Relaxed structures: F-43m CdS(110) on P21/c As2Se3(010)

2 cells of CdS(110) on 1 of As2Se3(010), with [1-10] along [100]; the film is strained by +4.2% and +3.1% in the plane and −3.6% along its normal. The learned potential PET-MAD placed the film on the substrate, for up to three pairs of terminations. DFT then relaxed up to 6 Å on each side of the interface, with the rest of the substrate held and the rest of the film rigid, and the same atoms of each slab alone.

The strained slab of F-43m CdS(110) alone (22 Cd and 22 S atoms), relaxed in r2SCAN+rVV10:
44
Lattice="4.3063 0 0 -0.1093 12.1222 0 0 0 33.6" pbc="T T F"
S 0.604 1.549 6.74
S 0.553 7.611 6.737
Cd 2.758 2.631 7.33
Cd 2.706 8.692 7.33
Cd 0.62 -0.001 8.723
Cd 0.565 6.063 8.723
S 2.721 4.648 8.839
S 2.667 10.709 8.838
S 0.592 1.613 10.785
S 0.538 7.676 10.786
Cd 2.742 3.041 10.861
Cd 2.688 9.103 10.861
Cd 0.615 0.048 12.804
S 2.716 4.68 12.803
Cd 0.56 6.109 12.804
S 2.661 10.741 12.803
S 0.59 1.649 14.801
Cd 2.74 3.079 14.802
S 0.535 7.71 14.801
Cd 2.686 9.14 14.802
Cd 0.615 0.048 16.8
S 2.716 4.68 16.799
Cd 0.56 6.109 16.8
S 2.661 10.741 16.799
S 0.59 1.649 18.797
Cd 2.74 3.079 18.799
S 0.535 7.71 18.797
Cd 2.686 9.14 18.799
Cd 0.615 0.048 20.797
S 2.716 4.68 20.796
Cd 0.56 6.109 20.797
S 2.661 10.741 20.796
Cd 2.743 3.043 22.737
Cd 2.688 9.104 22.737
S 0.592 1.616 22.814
S 0.537 7.677 22.814
S 2.721 4.647 24.762
S 2.667 10.708 24.762
Cd 0.62 0.002 24.877
Cd 0.566 6.063 24.877
Cd 2.759 2.632 26.271
Cd 2.704 8.693 26.271
S 0.605 1.549 26.863
S 0.55 7.61 26.863
